Relaxed crystal structures

Rb2TeBr6 (I4/m), relaxed in r2SCAN:
{"group": "I4/m", "cell": {"a": 7.609, "c": 11.139}, "sites": [["Rb", "4d", 0, 0.5, 0.25], ["Te", "2a", 0, 0, 0], ["Br", "4e", 0, 0, 0.2446], ["Br", "8h", 0.2143, 0.2858, 0]]}
